Relaxed surfaces of Rh3O6Cs (Cmcm)

Miller indices refer to the conventional cell with roughly a = 9.2 Å, b = 5.3 Å, c = 13.9 Å. A slab's termination, or an adsorbate's site, needn't be the most stable one. Unless it was free, the lattice is the bulk crystal's, which may come from another functional.

A (001) slab (4 Cs, 24 O and 12 Rh atoms), relaxed in r2SCAN:
40
Lattice="5.3027 0 0 0 9.1833 0 0 0 30.2667" pbc="T T F"
Cs 1.781 0 8.502
O 3.553 0 10.707
O 0.889 1.522 10.702
O 3.529 3.05 10.707
O 0.87 4.592 10.721
O 3.529 6.133 10.707
O 0.889 7.661 10.702
Rh 5.295 3.061 11.645
Rh 2.646 4.592 11.63
Rh 5.295 6.123 11.645
Rh 0.006 0 11.696
Rh 2.659 1.54 11.682
Rh 2.659 7.644 11.682
O 1.774 0 12.627
O 4.425 1.54 12.639
O 1.761 3.072 12.613
O 4.413 4.592 12.601
O 1.761 6.111 12.613
O 4.425 7.643 12.639
Cs 0.869 4.592 15.116
Cs 3.521 0 15.151
O 1.774 3.051 17.628
O 4.426 4.592 17.64
O 1.774 6.132 17.628
O 1.762 0 17.666
O 4.413 1.52 17.654
O 4.413 7.663 17.654
Rh 5.297 0 18.637
Rh 2.644 1.531 18.622
Rh 0.008 3.052 18.584
Rh 2.657 4.592 18.571
Rh 0.008 6.131 18.584
Rh 2.644 7.652 18.622
O 3.522 0 19.545
O 0.877 1.542 19.56
O 3.54 3.069 19.564
O 0.901 4.592 19.56
O 3.54 6.114 19.564
O 0.877 7.642 19.56
Cs 4.433 4.592 21.765

A (001) slab (2 Cs, 12 O and 6 Rh atoms, net moment 1.3 μB), relaxed in r2SCAN with the first 7 atoms held:
20
Lattice="5.3022 0 0 -2.6506 4.5921 0 0 0 27.7565" pbc="T T F"
Rh 0 0 11.662
Rh 2.656 1.528 11.662
Rh -0.005 3.064 11.662
O 0.884 1.532 12.61
O 3.534 3.061 12.623
O 0.885 4.591 12.623
Cs 1.762 3.052 15.133
Cs 0.888 1.538 8.59
O 4.407 1.531 10.659
O 1.774 3.071 10.667
O -0.877 4.582 10.659
O 0.88 1.524 17.64
O 3.531 3.055 17.639
O 0.88 4.586 17.639
Rh 2.649 1.521 18.619
Rh -0.007 3.055 18.619
Rh 2.649 4.588 18.619
O 4.415 1.524 19.524
O 1.764 3.055 19.512
O -0.887 4.586 19.524
